Relaxed surfaces of NdZnBi2 (P4/nmm)

Miller indices refer to the conventional cell with roughly a = 4.6 Å, c = 10.6 Å. A slab's termination, or an adsorbate's site, needn't be the most stable one. Unless it was free, the lattice is the bulk crystal's, which may come from another functional.

A (001) slab (16 Bi, 8 Nd and 8 Zn atoms), relaxed in r2SCAN+rVV10 with the first 14 atoms held:
32
Lattice="4.6783 0 0 0 9.3566 0 0 0 32.6947" pbc="T T F"
Nd 3.509 3.509 12.681
Nd 3.509 8.187 12.681
Bi 3.509 1.17 15.125
Bi 1.17 3.509 15.125
Bi 3.509 5.848 15.125
Bi 1.17 8.187 15.125
Nd 1.17 1.17 17.569
Nd 1.17 5.848 17.569
Bi 3.509 3.509 18.361
Bi 3.509 8.187 18.361
Zn 3.509 1.17 20.03
Zn 1.17 3.509 20.03
Zn 3.509 5.848 20.03
Zn 1.17 8.187 20.03
Bi 3.508 8.365 6.703
Nd 1.168 6.281 8.071
Nd 1.168 0.847 8.199
Bi 3.508 3.501 8.198
Zn 3.508 8.101 9.384
Zn 1.168 3.525 9.939
Zn 3.508 5.698 10.055
Zn 1.169 8.258 10.393
Bi 1.169 1.319 11.725
Bi 1.169 5.752 11.822
Bi 1.169 1.169 21.786
Bi 1.169 5.846 21.786
Nd 3.507 3.501 22.442
Nd 3.507 8.177 22.439
Bi 3.504 1.109 24.949
Bi 1.169 3.66 24.999
Bi 3.504 5.789 24.956
Bi 1.168 8.334 24.998
